Relaxed structures from a DFT study of interstitial C at the C core of the basal 90° Shockley partial in SiC (P63mc)

They can include metastable forms and reference structures, such as a clean host or a free molecule. Learned potentials proposed many of the starting structures, and made any amorphous part.

The defect in the dipole's cell (C449Si448), relaxed in r2SCAN:
897
Lattice="19.5527 -20.1928 -1.5565 17.7566 20.1928 1.5522 0 0 12.3107" pbc="T T T"
C 17.582 -17.965 -0.023
Si 19.379 -17.349 -0.023
C 19.462 -15.453 -0.019
Si 15.944 -14.792 -0.015
Si 21.255 -14.837 -0.023
C 15.972 -12.9 -0.013
C 21.289 -12.931 -0.018
Si 14.208 -12.268 -0.011
Si 19.517 -12.293 -0.015
Si 24.862 -12.323 -0.024
C 14.203 -10.391 -0.01
C 19.522 -10.398 -0.013
C 24.869 -10.408 -0.016
Si 12.427 -9.778 -0.008
Si 17.743 -9.764 -0.011
Si 23.086 -9.764 -0.014
Si 28.434 -9.762 -0.015
C 12.404 -7.899 -0.009
C 17.717 -7.869 -0.009
C 23.074 -7.851 -0.011
C 28.439 -7.833 -0.009
Si 8.878 -7.353 -0.013
Si 14.163 -7.265 -0.008
Si 19.488 -7.242 -0.01
Si 24.856 -7.203 -0.01
Si 30.23 -7.205 -0.018
C 8.875 -5.505 -0.02
C 14.114 -5.382 -0.006
C 19.431 -5.351 -0.008
C 24.825 -5.29 -0.005
C 30.253 -5.288 -0.023
Si 5.385 -4.828 -0.005
Si 10.601 -4.81 -0.008
Si 15.863 -4.736 -0.006
Si 21.198 -4.709 -0.01
Si 32.072 -4.688 -0.014
Si 26.614 -4.62 0.029
C 5.462 -2.944 -0.002
C 10.555 -2.923 -0.007
C 15.756 -2.844 -0.004
C 21.083 -2.812 -0.013
C 32.152 -2.783 -0.021
Si 8.798 -2.327 -0.019
Si 3.754 -2.236 -0.001
Si 13.967 -2.229 0
Si 19.264 -2.197 -0.008
Si 24.64 -2.118 0.01
Si 30.367 -2.106 -0.032
C 3.998 -0.417 0.003
C 13.758 -0.342 0.006
C 19.059 -0.311 -0.006
C 35.998 -0.307 -0.013
Si 6.735 0.141 0.014
Si 11.954 0.278 0.019
C 26.56 -2.685 0.089
Si 27.171 0.539 0.367
Si 25.082 0.534 1.401
C 20.242 -17.987 1.514
C 22.135 -15.482 1.513
C 16.811 -15.43 1.522
Si 23.939 -14.879 1.501
Si 18.592 -14.811 1.52
C 23.965 -12.959 1.513
C 13.329 -12.876 1.528
C 18.627 -12.913 1.523
Si 16.86 -12.279 1.525
Si 22.187 -12.309 1.519
C 11.549 -10.402 1.531
C 16.859 -10.393 1.527
C 22.194 -10.404 1.525
C 27.541 -10.413 1.523
Si 9.773 -9.803 1.533
Si 15.083 -9.767 1.528
Si 20.411 -9.767 1.526
Si 25.76 -9.762 1.524
C 9.76 -7.938 1.53
C 15.056 -7.881 1.528
C 20.389 -7.865 1.529
C 25.759 -7.838 1.528
Si 11.516 -7.298 1.529
Si 16.82 -7.251 1.529
Si 22.166 -7.231 1.528
Si 27.545 -7.191 1.534
C 6.231 -5.48 1.533
C 11.484 -5.423 1.528
C 16.763 -5.364 1.531
C 22.115 -5.334 1.53
C 27.551 -5.27 1.545
Si 7.999 -4.905 1.509
Si 13.223 -4.763 1.532
Si 18.521 -4.724 1.53
Si 23.889 -4.68 1.532
Si 29.378 -4.656 1.531
C 8.015 -3.083 1.48
C 2.865 -2.895 1.539
C 13.136 -2.871 1.538
C 18.404 -2.83 1.53
C 23.773 -2.784 1.533
C 29.447 -2.759 1.53
Si 11.358 -2.268 1.538
Si 16.601 -2.21 1.536
Si 21.937 -2.177 1.53
Si 33.106 -2.172 1.522
C 1.335 -0.327 1.538
C 16.387 -0.324 1.547
C 21.695 -0.294 1.527
C 33.349 -0.279 1.494
Si 9.339 0.232 1.459
Si 3.185 0.259 1.49
Si 19.898 0.328 1.536
Si 35.152 0.335 1.514
Si 29.922 0.397 1.521
C 9.01 2.129 1.513
C 3.396 2.163 1.518
C 19.734 2.22 1.539
C 24.917 2.386 1.55
Si 5.252 2.715 1.496
Si 10.785 2.784 1.541
Si 16.171 2.828 1.544
Si 21.478 2.864 1.538
Si 31.861 2.897 1.54
C 5.285 4.648 1.513
C 10.716 4.681 1.537
C 16.083 4.718 1.542
C 21.405 4.748 1.545
C 31.924 4.785 1.541
Si 7.08 5.295 1.509
Si 12.493 5.333 1.54
Si 17.852 5.358 1.542
Si 28.431 5.463 1.548
C 7.09 7.22 1.527
C 12.458 7.239 1.54
C 17.806 7.251 1.543
C 23.123 7.281 1.549
C 28.43 7.328 1.545
Si 10.667 7.865 1.541
Si 16.022 7.875 1.544
Si 21.346 7.883 1.546
C 10.662 9.778 1.543
C 16.008 9.767 1.544
C 21.327 9.758 1.545
C 26.645 9.781 1.546
Si 14.231 10.408 1.545
Si 19.556 10.391 1.544
Si 24.866 10.381 1.546
C 24.86 12.249 1.544
C 14.246 12.311 1.546
C 19.562 12.279 1.544
Si 16.033 12.93 1.545
Si 21.336 12.888 1.545
C 16.083 14.821 1.546
C 21.37 14.765 1.545
Si 17.878 15.444 1.547
C 17.987 17.337 1.549
Si 16.244 17.993 1.546
Si 6.33 -2.377 1.567
Si 27.656 -2.093 1.605
C 11.132 -0.382 1.57
Si 14.565 0.297 1.565
C 14.401 2.19 1.55
C 30.085 2.292 1.556
Si 26.667 2.993 1.601
C 26.671 4.849 1.574
Si 23.155 5.403 1.551
Si 26.654 7.919 1.552
C 28.152 -0.238 1.736
C 6.781 -0.57 1.848
C 8.251 -0.573 2.662
Si 8.78 -2.376 2.987
Si 24.681 -2.122 3.042
C 24.413 -0.239 2.998
C 30.813 -0.247 3.011
Si 22.56 0.358 3.045
Si 32.557 0.363 3.046
Si 7.952 2.736 3.011
C 7.967 4.65 3.044
C 17.579 -17.964 3.056
Si 19.377 -17.347 3.054
C 19.462 -15.452 3.058
Si 15.955 -14.779 3.063
Si 21.255 -14.836 3.055
C 15.979 -12.892 3.065
C 21.29 -12.93 3.059
Si 14.211 -12.27 3.068
Si 19.517 -12.293 3.062
Si 24.859 -12.324 3.056
C 14.205 -10.393 3.068
C 19.521 -10.399 3.065
C 24.868 -10.409 3.062
Si 12.429 -9.781 3.067
Si 17.742 -9.765 3.067
Si 23.085 -9.765 3.064
Si 28.432 -9.764 3.066
C 12.408 -7.907 3.063
C 17.715 -7.871 3.068
C 23.074 -7.852 3.067
C 28.438 -7.834 3.074
Si 8.875 -7.345 3.068
Si 14.165 -7.271 3.066
Si 19.486 -7.243 3.068
Si 24.856 -7.205 3.067
Si 30.23 -7.205 3.075
C 8.867 -5.49 3.06
C 14.119 -5.392 3.066
C 19.429 -5.352 3.069
C 24.828 -5.294 3.068
C 30.254 -5.289 3.082
Si 5.383 -4.835 3.078
Si 10.601 -4.821 3.065
Si 15.864 -4.739 3.07
Si 21.195 -4.711 3.068
Si 32.078 -4.696 3.071
Si 26.617 -4.623 3.074
C 5.454 -2.963 3.097
C 10.555 -2.93 3.074
C 15.758 -2.845 3.073
C 21.076 -2.818 3.068
C 32.171 -2.801 3.074
C 26.568 -2.69 3.076
Si 3.751 -2.259 3.073
Si 13.966 -2.237 3.081
Si 19.259 -2.199 3.07
Si 30.405 -2.11 3.066
C 3.949 -0.365 3.083
C 13.7 -0.354 3.128
C 19.047 -0.314 3.067
C 35.983 -0.304 3.063
Si 5.738 0.228 3.125
Si 0.49 0.313 3.066
Si 17.248 0.314 3.076
C 6.086 2.116 3.066
C 11.688 2.135 3.1
C 17.083 2.207 3.078
C 22.363 2.245 3.078
C 32.712 2.258 3.072
C 27.53 2.38 3.147
Si 2.51 2.809 3.058
Si 13.474 2.795 3.092
Si 18.837 2.844 3.076
Si 24.078 2.929 3.1
Si 34.49 2.871 3.068
Si 29.28 3.003 3.091
C 13.394 4.691 3.081
C 18.752 4.73 3.08
C 24.038 4.801 3.101
C 29.304 4.856 3.082
Si 9.772 5.288 3.07
Si 15.172 5.342 3.082
Si 20.51 5.372 3.082
Si 25.789 5.446 3.108
Si 31.075 5.441 3.08
C 9.768 7.214 3.076
C 15.131 7.244 3.082
C 20.469 7.26 3.084
C 25.774 7.313 3.094
Si 7.984 7.859 3.072
Si 13.342 7.868 3.083
Si 18.689 7.877 3.082
Si 23.998 7.902 3.088
Si 29.314 7.925 3.084
C 13.334 9.772 3.084
C 18.672 9.762 3.083
C 23.983 9.767 3.085
Si 11.554 10.423 3.083
Si 16.898 10.4 3.083
Si 22.207 10.382 3.084
C 11.564 12.345 3.085
C 16.911 12.295 3.084
C 22.205 12.257 3.084
Si 18.69 12.913 3.084
Si 23.976 12.853 3.084
Si 13.361 12.954 3.083
C 18.737 14.797 3.085
C 13.401 14.852 3.083
Si 20.52 15.417 3.086
Si 15.211 15.467 3.084
C 15.313 17.364 3.082
Si 18.897 17.974 3.086
Si 11.834 0.237 3.166
Si 27.875 0.567 3.441
Si 8.272 0.209 4.366
Si 29.967 0.544 4.47
C 8.79 2.078 4.54
C 20.232 -17.984 4.597
C 22.129 -15.474 4.598
C 16.81 -15.433 4.601
Si 23.929 -14.862 4.596
Si 18.593 -14.813 4.601
C 13.326 -12.882 4.607
C 18.628 -12.915 4.602
C 23.961 -12.95 4.598
Si 16.861 -12.279 4.605
Si 22.184 -12.306 4.6
C 11.55 -10.4 4.608
C 16.859 -10.394 4.607
C 22.193 -10.402 4.603
C 27.54 -10.416 4.602
Si 9.772 -9.804 4.61
Si 15.083 -9.767 4.607
Si 20.41 -9.766 4.604
Si 25.76 -9.763 4.603
C 9.76 -7.939 4.606
C 15.055 -7.881 4.608
C 20.39 -7.863 4.606
C 25.758 -7.837 4.607
Si 11.521 -7.313 4.601
Si 16.819 -7.252 4.607
Si 22.168 -7.228 4.606
Si 27.54 -7.182 4.612
C 6.24 -5.473 4.609
C 11.495 -5.448 4.597
C 16.763 -5.365 4.609
C 22.122 -5.329 4.607
C 27.529 -5.247 4.624
Si 7.999 -4.874 4.59
Si 13.237 -4.788 4.609
Si 18.521 -4.725 4.608
Si 23.9 -4.673 4.605
Si 29.332 -4.605 4.607
C 8.025 -3.016 4.567
C 2.857 -2.878 4.614
C 13.169 -2.906 4.615
C 18.405 -2.832 4.61
C 23.807 -2.769 4.596
C 29.329 -2.63 4.602
Si 11.401 -2.358 4.632
Si 6.336 -2.304 4.619
Si 16.605 -2.213 4.613
Si 21.949 -2.175 4.599
Si 33.116 -2.173 4.604
C 1.322 -0.324 4.617
C 16.408 -0.326 4.617
C 21.699 -0.295 4.574
C 33.35 -0.281 4.601
Si 3.129 0.288 4.622
Si 14.601 0.295 4.628
Si 19.901 0.327 4.594
Si 35.149 0.337 4.605
Si 25.122 0.386 4.597
C 3.365 2.179 4.615
C 14.415 2.187 4.62
C 19.732 2.22 4.611
C 24.963 2.284 4.631
C 30.144 2.394 4.619
Si 10.69 2.689 4.606
Si 5.197 2.78 4.607
Si 16.178 2.829 4.617
Si 21.473 2.864 4.614
Si 31.895 2.94 4.613
C 10.665 4.622 4.614
C 5.264 4.681 4.609
C 16.086 4.718 4.618
C 21.403 4.749 4.62
C 26.668 4.836 4.649
C 31.945 4.814 4.616
Si 7.069 5.293 4.598
Si 12.464 5.302 4.616
Si 17.853 5.358 4.619
Si 23.149 5.415 4.627
Si 28.431 5.452 4.631
C 7.087 7.218 4.61
C 12.443 7.22 4.618
C 17.806 7.252 4.621
C 23.12 7.289 4.627
C 28.43 7.321 4.625
Si 10.659 7.858 4.616
Si 16.022 7.874 4.62
Si 21.344 7.887 4.623
Si 26.655 7.917 4.631
C 10.659 9.774 4.62
C 16.008 9.767 4.621
C 21.326 9.761 4.623
C 26.645 9.778 4.625
Si 14.231 10.408 4.621
Si 19.555 10.392 4.622
Si 24.867 10.38 4.624
C 24.861 12.248 4.622
C 14.245 12.313 4.622
C 19.562 12.279 4.623
Si 16.033 12.931 4.622
Si 21.335 12.887 4.623
C 16.082 14.822 4.622
C 21.368 14.762 4.626
Si 17.876 15.447 4.622
C 17.982 17.342 4.623
Si 16.237 17.994 4.621
Si 27.377 -2.065 4.671
C 6.52 -0.41 4.694
Si 26.674 2.975 4.674
C 11.015 -0.526 4.814
C 26.895 -0.233 4.796
C 9.482 -0.549 5.509
Si 8.959 -2.376 6.013
C 17.581 -17.965 6.135
Si 19.377 -17.347 6.14
C 19.463 -15.453 6.14
Si 15.945 -14.793 6.141
Si 21.254 -14.835 6.142
C 15.973 -12.901 6.142
C 21.29 -12.93 6.141
Si 14.209 -12.269 6.144
Si 19.518 -12.293 6.141
Si 24.86 -12.327 6.14
C 14.204 -10.393 6.146
C 19.522 -10.398 6.143
C 24.868 -10.411 6.142
Si 12.429 -9.782 6.148
Si 17.743 -9.764 6.145
Si 23.086 -9.766 6.142
Si 28.433 -9.763 6.141
C 12.406 -7.905 6.147
C 17.716 -7.87 6.146
C 23.074 -7.852 6.145
C 28.438 -7.834 6.146
Si 8.874 -7.346 6.141
Si 14.166 -7.273 6.15
Si 19.487 -7.243 6.146
Si 24.855 -7.204 6.146
Si 30.23 -7.205 6.137
C 8.874 -5.487 6.129
C 19.431 -5.351 6.146
C 30.252 -5.288 6.132
Si 5.383 -4.826 6.138
Si 21.198 -4.709 6.145
Si 32.072 -4.688 6.141
C 5.45 -2.942 6.136
C 21.084 -2.813 6.141
C 32.152 -2.783 6.134
Si 19.266 -2.198 6.145
Si 30.367 -2.106 6.123
C 19.069 -0.313 6.143
C 24.236 -0.263 6.101
C 35.991 -0.305 6.139
C 30.634 -0.214 6.076
Si 0.476 0.317 6.149
Si 22.494 0.348 6.126
Si 32.49 0.374 6.119
C 11.702 2.125 6.14
C 22.353 2.244 6.149
Si 7.939 2.718 6.109
Si 13.485 2.803 6.147
C 7.966 4.635 6.141
Si 9.767 5.284 6.147
C 14.12 -5.394 6.153
C 24.825 -5.291 6.15
Si 10.632 -4.878 6.152
Si 15.868 -4.742 6.151
Si 26.614 -4.621 6.185
C 10.636 -3.046 6.162
C 15.765 -2.85 6.155
C 26.56 -2.685 6.244
Si 3.742 -2.248 6.153
Si 13.98 -2.246 6.159
Si 24.64 -2.119 6.165
C 3.958 -0.352 6.184
C 13.785 -0.357 6.173
Si 11.989 0.232 6.201
Si 5.776 0.255 6.19
Si 17.264 0.315 6.151
C 6.077 2.137 6.17
C 17.088 2.207 6.153
C 32.701 2.26 6.15
C 27.519 2.356 6.225
Si 2.49 2.823 6.155
Si 18.842 2.843 6.153
Si 24.072 2.933 6.153
Si 34.487 2.868 6.151
Si 29.272 2.951 6.174
C 13.395 4.694 6.153
C 18.754 4.73 6.157
C 24.035 4.802 6.159
C 29.298 4.825 6.168
Si 15.175 5.344 6.154
Si 20.512 5.372 6.16
Si 25.789 5.444 6.182
Si 31.068 5.43 6.158
C 9.766 7.21 6.153
C 15.131 7.244 6.157
C 20.47 7.26 6.162
C 25.774 7.311 6.171
Si 7.982 7.855 6.153
Si 13.342 7.865 6.154
Si 18.69 7.878 6.159
Si 23.997 7.901 6.166
Si 29.314 7.927 6.162
C 13.336 9.769 6.157
C 18.672 9.763 6.16
C 23.983 9.767 6.163
Si 11.556 10.417 6.158
Si 16.898 10.4 6.159
Si 22.209 10.384 6.161
C 11.57 12.333 6.162
C 16.911 12.296 6.161
C 22.209 12.261 6.161
Si 18.69 12.914 6.161
Si 23.981 12.856 6.16
Si 13.363 12.951 6.162
C 13.407 14.849 6.164
C 18.736 14.802 6.162
Si 20.517 15.42 6.161
Si 15.213 15.466 6.162
C 15.318 17.363 6.162
Si 18.884 17.974 6.163
Si 27.171 0.539 6.523
Si 9.413 0.225 7.259
C 8.055 -2.956 7.607
C 33.347 -0.279 7.649
Si 25.081 0.534 7.556
C 8.99 2.079 7.592
C 20.238 -17.987 7.682
C 22.133 -15.481 7.683
C 16.811 -15.431 7.678
Si 23.937 -14.878 7.688
Si 18.591 -14.812 7.678
C 23.963 -12.959 7.682
C 13.329 -12.875 7.684
C 18.626 -12.914 7.679
Si 16.86 -12.279 7.68
Si 22.186 -12.309 7.681
C 11.549 -10.4 7.689
C 16.859 -10.393 7.683
C 22.194 -10.404 7.681
C 27.542 -10.414 7.68
Si 9.771 -9.802 7.688
Si 15.083 -9.768 7.686
Si 20.411 -9.767 7.682
Si 25.761 -9.763 7.681
C 9.759 -7.935 7.683
C 15.056 -7.882 7.688
C 20.389 -7.865 7.684
C 25.76 -7.838 7.684
Si 11.523 -7.315 7.694
Si 16.82 -7.252 7.687
Si 22.166 -7.231 7.684
Si 27.545 -7.191 7.689
C 6.249 -5.457 7.675
C 11.497 -5.45 7.701
C 16.765 -5.365 7.689
C 22.115 -5.335 7.685
C 27.551 -5.27 7.7
Si 8.013 -4.857 7.65
Si 13.232 -4.774 7.693
Si 18.523 -4.726 7.686
Si 23.889 -4.68 7.687
Si 29.378 -4.656 7.686
C 2.853 -2.885 7.686
C 13.149 -2.88 7.702
C 18.411 -2.832 7.686
C 23.773 -2.784 7.689
C 29.447 -2.758 7.685
Si 6.305 -2.376 7.667
Si 11.376 -2.301 7.692
Si 16.612 -2.212 7.692
Si 21.938 -2.178 7.685
Si 33.104 -2.172 7.678
C 6.536 -0.478 7.731
C 11.135 -0.411 7.739
C 1.302 -0.325 7.691
C 16.423 -0.325 7.693
C 21.697 -0.295 7.682
Si 3.096 0.291 7.701
Si 14.624 0.301 7.703
Si 19.901 0.328 7.69
Si 35.148 0.336 7.671
Si 29.923 0.397 7.677
C 3.357 2.18 7.699
C 14.417 2.193 7.687
C 19.735 2.22 7.693
C 30.085 2.292 7.711
C 24.916 2.386 7.706
Si 5.191 2.785 7.702
Si 10.788 2.773 7.673
Si 16.181 2.833 7.69
Si 21.479 2.864 7.693
Si 31.862 2.897 7.695
C 5.262 4.682 7.696
C 10.703 4.667 7.685
C 16.088 4.721 7.692
C 21.405 4.748 7.699
C 26.671 4.849 7.729
C 31.925 4.784 7.696
Si 7.073 5.281 7.687
Si 12.488 5.328 7.692
Si 17.855 5.36 7.694
Si 23.155 5.403 7.707
Si 28.431 5.463 7.703
C 7.089 7.21 7.693
C 12.453 7.235 7.696
C 17.807 7.253 7.697
C 23.123 7.281 7.705
C 28.43 7.329 7.7
Si 10.661 7.858 7.693
Si 16.023 7.876 7.695
Si 21.346 7.885 7.701
Si 26.654 7.918 7.708
C 10.66 9.774 7.697
C 16.009 9.768 7.697
C 21.328 9.761 7.7
C 26.644 9.779 7.702
Si 14.231 10.408 7.696
Si 19.556 10.393 7.699
Si 24.867 10.381 7.701
C 24.862 12.248 7.698
C 14.246 12.311 7.699
C 19.564 12.281 7.7
Si 16.033 12.93 7.7
Si 21.337 12.89 7.699
C 16.081 14.822 7.701
C 21.37 14.769 7.699
Si 17.874 15.445 7.701
C 17.98 17.34 7.702
Si 16.236 17.993 7.7
Si 27.656 -2.092 7.761
Si 26.667 2.993 7.756
C 28.152 -0.238 7.891
C 7.907 -0.352 8.257
C 17.577 -17.965 9.215
Si 19.375 -17.348 9.219
C 19.459 -15.452 9.217
Si 15.954 -14.779 9.219
Si 21.252 -14.835 9.219
C 15.978 -12.892 9.221
C 21.287 -12.93 9.218
Si 14.211 -12.27 9.224
Si 19.516 -12.293 9.219
Si 24.865 -12.328 9.215
C 14.205 -10.394 9.225
C 19.521 -10.398 9.221
C 24.871 -10.411 9.219
Si 12.43 -9.781 9.228
Si 17.742 -9.765 9.223
Si 23.087 -9.766 9.22
Si 28.434 -9.761 9.22
C 12.409 -7.907 9.231
C 17.716 -7.871 9.225
C 23.075 -7.852 9.222
C 28.439 -7.832 9.228
Si 8.874 -7.336 9.215
Si 14.166 -7.268 9.228
Si 19.487 -7.243 9.224
Si 24.856 -7.205 9.222
Si 30.23 -7.204 9.23
C 8.864 -5.469 9.206
C 14.119 -5.386 9.231
C 19.43 -5.353 9.226
C 24.828 -5.293 9.223
C 30.255 -5.288 9.237
Si 5.378 -4.851 9.216
Si 10.609 -4.826 9.227
Si 15.867 -4.738 9.229
Si 21.196 -4.711 9.224
Si 32.079 -4.695 9.227
Si 26.617 -4.623 9.229
C 5.444 -2.985 9.203
C 10.558 -2.924 9.234
C 15.764 -2.845 9.231
C 21.078 -2.818 9.224
C 32.172 -2.801 9.23
C 26.568 -2.69 9.232
Si 8.789 -2.458 9.233
Si 3.736 -2.27 9.229
Si 13.978 -2.227 9.235
Si 19.263 -2.199 9.227
Si 24.681 -2.122 9.197
Si 30.405 -2.11 9.222
C 3.902 -0.374 9.237
C 13.778 -0.34 9.236
C 19.053 -0.314 9.224
C 35.977 -0.304 9.22
C 24.413 -0.239 9.154
C 30.813 -0.247 9.167
Si 5.66 0.223 9.235
Si 0.479 0.313 9.24
Si 11.969 0.277 9.243
Si 17.259 0.316 9.233
Si 22.559 0.358 9.202
Si 32.557 0.363 9.203
C 6.1 2.09 9.216
C 11.735 2.168 9.214
C 17.084 2.209 9.231
C 22.361 2.245 9.234
C 32.712 2.258 9.228
Si 8.009 2.645 9.187
Si 13.507 2.818 9.226
Si 18.839 2.845 9.23
Si 34.489 2.871 9.227
Si 29.28 3.003 9.246
C 7.99 4.594 9.208
C 13.411 4.709 9.23
C 18.753 4.732 9.234
C 29.304 4.856 9.237
Si 9.782 5.286 9.225
Si 15.184 5.353 9.232
Si 20.511 5.373 9.237
Si 31.075 5.442 9.235
C 9.769 7.212 9.231
C 15.137 7.251 9.235
C 20.469 7.26 9.238
Si 7.986 7.857 9.23
Si 13.348 7.875 9.233
Si 18.69 7.879 9.236
Si 23.998 7.902 9.244
Si 29.314 7.926 9.241
C 13.336 9.776 9.235
C 18.672 9.763 9.237
C 23.984 9.768 9.24
Si 11.555 10.424 9.235
Si 16.898 10.4 9.236
Si 22.21 10.386 9.238
C 11.564 12.346 9.239
C 16.911 12.296 9.238
C 22.212 12.266 9.237
Si 18.69 12.913 9.238
Si 23.986 12.863 9.233
Si 13.361 12.954 9.237
C 18.735 14.8 9.239
C 13.401 14.852 9.238
Si 20.515 15.415 9.238
Si 15.21 15.467 9.239
C 15.311 17.364 9.238
Si 18.879 17.972 9.242
C 27.53 2.38 9.302
Si 2.505 2.811 9.252
Si 24.077 2.929 9.255
C 24.038 4.801 9.256
Si 25.789 5.446 9.263
C 25.774 7.313 9.25
C 8.051 -0.532 9.645
Si 27.875 0.567 9.596
C 6.696 -0.579 10.505
Si 29.967 0.544 10.625
Si 23.94 -14.881 10.747
Si 6.301 -2.391 10.74
C 21.697 -0.295 10.732
C 9.027 2.108 10.716
C 20.243 -17.988 10.751
C 22.134 -15.481 10.751
C 16.808 -15.432 10.757
Si 18.59 -14.812 10.757
C 23.964 -12.959 10.751
C 13.325 -12.882 10.763
C 18.625 -12.914 10.758
Si 16.86 -12.278 10.76
Si 22.187 -12.309 10.755
C 11.549 -10.4 10.765
C 16.859 -10.393 10.762
C 22.194 -10.404 10.758
C 27.542 -10.413 10.755
Si 9.772 -9.8 10.763
Si 15.083 -9.765 10.763
Si 20.412 -9.766 10.76
Si 25.762 -9.761 10.758
C 9.759 -7.933 10.755
C 15.056 -7.879 10.765
C 20.391 -7.863 10.762
C 25.759 -7.835 10.762
Si 11.517 -7.298 10.764
Si 16.82 -7.25 10.764
Si 22.169 -7.228 10.761
Si 27.541 -7.181 10.767
C 6.233 -5.477 10.761
C 11.485 -5.421 10.765
C 16.764 -5.364 10.767
C 22.122 -5.329 10.762
C 27.529 -5.246 10.779
Si 7.999 -4.903 10.765
Si 13.226 -4.76 10.766
Si 18.521 -4.724 10.765
Si 23.9 -4.672 10.76
Si 29.332 -4.605 10.762
C 8.008 -3.061 10.766
C 2.862 -2.898 10.766
C 13.138 -2.869 10.769
C 18.406 -2.831 10.766
C 23.807 -2.769 10.752
C 29.329 -2.63 10.758
Si 11.366 -2.264 10.775
Si 16.607 -2.21 10.77
Si 21.949 -2.175 10.756
Si 33.117 -2.173 10.761
Si 27.377 -2.065 10.826
C 11.145 -0.379 10.76
C 1.324 -0.329 10.771
C 16.412 -0.323 10.773
C 33.35 -0.281 10.758
Si 9.348 0.227 10.79
Si 3.166 0.258 10.834
Si 14.609 0.304 10.779
Si 19.898 0.328 10.754
Si 35.15 0.336 10.767
Si 25.122 0.386 10.753
C 3.4 2.16 10.784
C 14.418 2.198 10.773
C 19.729 2.22 10.769
C 24.963 2.285 10.787
C 30.143 2.394 10.774
Si 5.266 2.713 10.794
Si 10.806 2.788 10.751
Si 16.182 2.834 10.772
Si 21.471 2.864 10.771
Si 31.894 2.94 10.769
Si 26.673 2.975 10.83
C 5.289 4.643 10.778
C 10.719 4.682 10.763
C 16.09 4.723 10.772
C 21.402 4.75 10.776
C 26.668 4.836 10.805
C 31.944 4.813 10.772
Si 7.092 5.27 10.756
Si 12.499 5.337 10.769
Si 17.856 5.361 10.774
Si 23.148 5.416 10.783
Si 28.431 5.452 10.787
C 7.094 7.206 10.764
C 12.459 7.242 10.772
C 17.809 7.254 10.775
C 23.119 7.289 10.782
C 28.43 7.322 10.781
Si 10.667 7.865 10.769
Si 16.025 7.878 10.774
Si 21.344 7.888 10.778
Si 26.655 7.918 10.786
C 10.662 9.779 10.773
C 16.009 9.769 10.775
C 21.326 9.763 10.777
C 26.644 9.779 10.779
Si 14.232 10.411 10.775
Si 19.554 10.391 10.777
Si 24.867 10.383 10.778
C 14.245 12.315 10.776
C 19.56 12.277 10.777
C 24.861 12.255 10.775
Si 16.033 12.931 10.777
Si 21.333 12.883 10.776
C 16.081 14.822 10.778
C 21.365 14.756 10.774
Si 17.875 15.446 10.779
C 17.98 17.341 10.781
Si 16.235 17.993 10.779
C 26.895 -0.233 10.952
C 30.634 -0.214 12.231
C 8.629 -0.443 12.272
C 24.236 -0.263 12.257
Si 0.495 0.309 12.31
Si 17.248 0.316 12.316
Si 22.494 0.349 12.282
Si 32.49 0.373 12.275
C 6.288 2.061 12.299
C 11.726 2.171 12.308
C 17.081 2.209 12.315
C 22.353 2.245 12.305
C 32.699 2.26 12.306
Si 8.076 2.737 12.279
Si 2.511 2.81 12.307
Si 13.499 2.817 12.313
Si 18.837 2.843 12.312
Si 24.072 2.933 12.309
Si 34.484 2.868 12.307
Si 29.272 2.951 12.329
C 8.02 4.651 12.29
C 13.41 4.709 12.311
C 18.752 4.73 12.314
C 24.035 4.803 12.314
C 29.297 4.825 12.323
Si 9.802 5.311 12.304
Si 15.183 5.351 12.312
Si 20.511 5.372 12.316
Si 25.788 5.444 12.337
Si 31.068 5.43 12.313
C 9.778 7.227 12.309
C 15.138 7.25 12.313
C 20.469 7.259 12.317
C 25.774 7.312 12.326
Si 7.989 7.859 12.304
Si 13.35 7.875 12.313
Si 18.69 7.878 12.316
Si 23.997 7.902 12.321
Si 29.313 7.928 12.318
C 13.338 9.775 12.314
C 18.671 9.762 12.316
C 23.983 9.768 12.317
Si 11.558 10.42 12.314
Si 16.898 10.4 12.316
Si 22.208 10.383 12.317
C 11.57 12.335 12.317
C 16.91 12.295 12.316
C 22.206 12.259 12.316
Si 18.689 12.912 12.316
Si 23.977 12.854 12.316
Si 13.364 12.951 12.318
C 13.407 14.849 12.32
C 18.735 14.797 12.317
Si 20.518 15.413 12.317
Si 15.214 15.466 12.319
C 15.32 17.362 12.32
Si 18.893 17.973 12.322
C 27.518 2.356 12.381
